Relaxed structures: InAs/InAs0.0625P0.625Sb0.3125 on InAs(001)

Each layer is strained to the substrate's lattice, and an alloy is one quasirandom cell.

Bulk InAs0.0625P0.625Sb0.3125, strained in its (001) plane (InAs0.0625P0.625Sb0.3125), relaxed in r2SCAN+rVV10:
{"group": "Pm", "cell": {"a": 8.607, "b": 8.607, "c": 12.195, "beta": 90.0}, "sites": [["As", "1a", 0.2624, 0, 0.195], ["In", "1a", 0.016, 0, 0.071], ["In", "1a", 0.4944, 0, 0.0487], ["In", "1a", 0.5138, 0, 0.5512], ["In", "1a", 0.9821, 0, 0.5562], ["In", "1b", 0.0001, 0.5, 0.5653], ["In", "1b", 0.4999, 0.5, 0.5608], ["In", "1b", 0.5152, 0.5, 0.0546], ["In", "1b", 0.9779, 0.5, 0.0771], ["In", "2c", 0.2516, 0.2423, 0.3278], ["In", "2c", 0.2658, 0.269, 0.8095], ["In", "2c", 0.7362, 0.2489, 0.7983], ["In", "2c", 0.7471, 0.2653, 0.3224], ["P", "1a", 0.7435, 0, 0.6808], ["P", "1b", 0.2548, 0.5, 0.6797], ["P", "1b", 0.7385, 0.5, 0.1953], ["P", "1b", 0.7456, 0.5, 0.681], ["P", "2c", 0.5028, 0.2535, 0.442], ["P", "2c", 0.5054, 0.2537, 0.9324], ["P", "2c", 0.996, 0.2533, 0.4419], ["Sb", "1a", 0.2521, 0, 0.6829], ["Sb", "1a", 0.7462, 0, 0.1928], ["Sb", "1b", 0.2543, 0.5, 0.1919], ["Sb", "2c", 0.9968, 0.2538, 0.9335]]}

A superlattice of the two layers (26 As, 48 In, 15 P and 7 Sb atoms), relaxed in r2SCAN:
96
Lattice="8.6069 0 0 0 8.6069 0 0 0 36.5501" pbc="T T T"
In 8.575 0 0.703
In 0.026 4.303 0.709
In 4.331 0 0.768
In 4.28 4.303 0.773
As 2.133 0 2.23
As 6.474 4.303 2.238
As 6.472 0 2.283
As 2.134 4.303 2.282
In 2.141 2.137 3.777
In 6.465 2.165 3.781
In 6.465 6.442 3.781
In 2.141 6.47 3.777
As 0.001 2.151 5.313
As 4.302 2.151 5.293
As 0.001 6.456 5.313
As 4.302 6.456 5.293
In 4.305 0 6.82
In 8.605 0 6.834
In 0.001 4.303 6.834
In 4.301 4.303 6.819
As 2.156 0 8.351
As 6.451 0 8.35
As 2.155 4.303 8.351
As 6.45 4.303 8.352
In 6.453 2.149 9.875
In 2.153 2.154 9.875
In 2.153 6.453 9.875
In 6.453 6.458 9.875
As 0 2.15 11.398
As 4.302 2.151 11.402
As 0 6.457 11.398
As 4.302 6.456 11.402
In 0.017 0 12.926
In 4.282 0 12.927
In 4.321 4.303 12.923
In 8.592 4.303 12.92
As 6.452 0 14.419
As 2.153 4.303 14.418
As 2.15 0 14.484
As 6.456 4.303 14.472
In 6.454 2.121 15.969
In 2.15 2.188 15.976
In 2.15 6.419 15.976
In 6.454 6.486 15.969
As 4.305 2.158 17.502
As 8.603 2.156 17.496
As 4.305 6.449 17.502
As 8.603 6.451 17.496
In 0.099 0 19.01
In 4.22 0 19.027
In 4.415 4.303 19.044
In 8.482 4.303 19.022
Sb 6.472 0 20.637
Sb 2.134 4.303 20.629
P 6.461 4.303 20.588
As 2.148 0 20.663
In 6.472 2.303 22.184
In 6.472 6.304 22.184
In 2.129 2.083 22.279
In 2.129 6.524 22.279
P 4.336 2.187 23.617
P 4.336 6.42 23.617
P 8.567 2.185 23.697
P 8.567 6.422 23.697
In 4.425 0 24.962
In 8.449 0 25.076
In 4.307 4.303 25.087
In 0.002 4.303 25.192
Sb 2.183 0 26.601
P 6.384 0 26.573
P 2.207 4.303 26.561
P 6.408 4.303 26.577
In 6.335 2.143 28.006
In 6.335 6.464 28.006
In 2.292 2.32 28.148
In 2.292 6.287 28.148
P 4.355 2.191 29.645
P 4.355 6.416 29.645
Sb 8.576 2.194 29.664
Sb 8.576 6.413 29.664
In 4.257 0 31.043
In 4.45 4.303 31.147
In 0.143 0 31.331
In 8.392 4.303 31.436
As 2.274 0 32.825
Sb 6.417 0 32.804
Sb 2.194 4.303 32.797
P 6.343 4.303 32.909
In 2.191 2.081 34.444
In 6.412 2.246 34.434
In 6.412 6.361 34.434
In 2.191 6.526 34.444
P 8.603 2.153 35.821
P 8.603 6.454 35.821
P 4.305 2.153 35.91
P 4.305 6.454 35.91
